Relaxed point defects in Zr4Ta2Pd16Ga7 (P4/mmm)

Each is one defect in a periodic cell, named by the atoms that it adds and removes. Nearby atoms may have rearranged, and its site needn't be the most stable one. Unless it was free, the lattice is the bulk crystal's, which may come from another functional.

One interstitial C atom (CGa14Pd32Ta4Zr8), relaxed in r2SCAN with the lattice free:
59
Lattice="8.6946 0 0 0 8.6946 0 0 0 12.221" pbc="T T T"
Pd 4.35 2.33 1.389
Pd 2.301 4.378 1.389
Pd 6.398 4.378 1.389
Pd 4.35 6.427 1.389
Pd 2.804 0.031 1.939
Pd 5.895 0.031 1.939
Pd 0.002 2.833 1.939
Pd 0.002 5.923 1.939
Zr 0.002 0.031 2.492
Ga 2.192 2.22 2.983
Ga 6.507 2.22 2.983
Ga 2.192 6.536 2.983
Ga 6.507 6.536 2.983
Zr 4.35 4.378 3.542
Pd 4.35 1.559 4.098
Pd 1.53 4.378 4.098
Pd 7.169 4.378 4.098
Pd 4.35 7.198 4.098
Pd 2.053 0.031 4.658
Pd 6.646 0.031 4.658
Pd 0.002 2.082 4.658
Pd 0.002 6.675 4.658
Ga 0.002 0.031 6.102
Ga 4.35 0.031 6.102
Zr 2.574 2.603 6.102
Zr 6.125 2.603 6.102
Ga 0.002 4.378 6.102
Zr 2.574 6.154 6.102
Zr 6.125 6.154 6.102
Pd 2.053 0.031 7.545
Pd 6.646 0.031 7.545
Pd 0.002 2.082 7.545
Pd 0.002 6.675 7.545
Pd 4.35 1.559 8.105
Pd 1.53 4.378 8.105
Pd 7.169 4.378 8.105
Pd 4.35 7.198 8.105
Zr 4.35 4.378 8.661
Ga 2.192 2.22 9.22
Ga 6.507 2.22 9.22
Ga 2.192 6.536 9.22
Ga 6.507 6.536 9.22
Zr 0.002 0.031 9.712
Pd 2.804 0.031 10.264
Pd 5.895 0.031 10.264
Pd 0.002 2.833 10.264
Pd 0.002 5.923 10.264
Pd 4.35 2.33 10.814
Pd 2.301 4.378 10.814
Pd 6.398 4.378 10.814
Pd 4.35 6.426 10.814
C 0.002 0.031 12.212
Ga 4.35 0.031 12.212
Ta 1.548 1.576 12.212
Ta 7.151 1.576 12.212
Ga 0.002 4.378 12.212
Ga 4.35 4.378 12.212
Ta 1.548 7.18 12.212
Ta 7.151 7.18 12.212
